Relaxed structures: CF on WSSe

In the stack, the two sheets are strained by up to about 3% to share a cell.

The stack (C38F38S12Se12W12), relaxed in r2SCAN+rVV10:
112
Lattice="11.221 0 0 -5.6105 9.7177 0 0 0 23.6054" pbc="T T F"
S 1.87 0 7
S 7.481 0 7
S -0.935 1.62 7
S 4.675 1.62 7
S 1.87 3.239 7
S 7.481 3.239 7
S -0.935 4.859 7
S 4.675 4.859 7
S -3.74 6.478 7
S 1.87 6.478 7
S -0.935 8.098 7
S 4.675 8.098 7
W 0 0 8.53
W 5.61 0 8.53
W 2.805 1.62 8.53
W 8.416 1.62 8.53
W 0 3.239 8.53
W 5.61 3.239 8.529
W -2.805 4.859 8.529
W 2.805 4.859 8.53
W 0 6.478 8.53
W 5.61 6.479 8.529
W -2.805 8.098 8.53
W 2.805 8.098 8.53
Se 1.87 0 10.231
Se 7.481 0 10.231
Se -0.935 1.619 10.231
Se 4.675 1.619 10.23
Se 1.87 3.239 10.231
Se 7.481 3.239 10.23
Se -0.935 4.859 10.231
Se 4.675 4.859 10.23
Se -3.74 6.479 10.23
Se 1.87 6.479 10.231
Se -0.935 8.098 10.231
Se 4.675 8.099 10.231
F 10.054 0 13.367
F 3.263 0.511 13.367
F 7.692 1.023 13.367
F 0.901 1.534 13.367
F 5.33 2.046 13.368
F -1.462 2.557 13.367
F 2.968 3.068 13.367
F 7.397 3.58 13.369
F 0.605 4.091 13.367
F 5.035 4.602 13.369
F -1.758 5.114 13.368
F 2.672 5.625 13.367
F 7.101 6.137 13.369
F 0.31 6.649 13.367
F 4.739 7.159 13.368
F -2.053 7.671 13.367
F 2.377 8.183 13.367
F -4.415 8.694 13.367
F 0.015 9.206 13.367
C 10.054 0 14.746
C 3.263 0.511 14.746
C 7.692 1.023 14.746
C 0.901 1.534 14.746
C 5.33 2.046 14.747
C -1.462 2.557 14.746
C 2.968 3.068 14.746
C 7.397 3.58 14.747
C 0.605 4.091 14.746
C 5.035 4.602 14.747
C -1.757 5.114 14.747
C 2.673 5.625 14.746
C 7.101 6.137 14.747
C 0.31 6.648 14.746
C 4.739 7.16 14.746
C -2.053 7.671 14.746
C 2.377 8.183 14.746
C -4.415 8.694 14.746
C 0.015 9.206 14.746
C 0.31 0.17 15.229
C 4.739 0.682 15.229
C 9.169 1.193 15.229
C 2.377 1.704 15.229
C 6.806 2.216 15.229
C 0.015 2.727 15.229
C 4.444 3.239 15.229
C 8.873 3.75 15.229
C 2.082 4.262 15.229
C 6.511 4.773 15.23
C -0.281 5.284 15.229
C 4.149 5.796 15.229
C -2.643 6.307 15.229
C 1.787 6.819 15.229
C 6.216 7.33 15.229
C -0.576 7.842 15.229
C 3.853 8.353 15.229
C -2.938 8.865 15.229
C 1.491 9.376 15.229
F 0.31 0.17 16.606
F 4.739 0.681 16.605
F 9.169 1.193 16.606
F 2.377 1.704 16.605
F 6.806 2.216 16.606
F 0.015 2.727 16.605
F 4.444 3.239 16.606
F 8.873 3.75 16.606
F 2.082 4.262 16.606
F 6.511 4.773 16.606
F -0.281 5.285 16.605
F 4.149 5.796 16.606
F -2.643 6.308 16.606
F 1.787 6.819 16.605
F 6.216 7.33 16.606
F -0.576 7.842 16.605
F 3.853 8.353 16.605
F -2.938 8.865 16.606
F 1.491 9.376 16.606
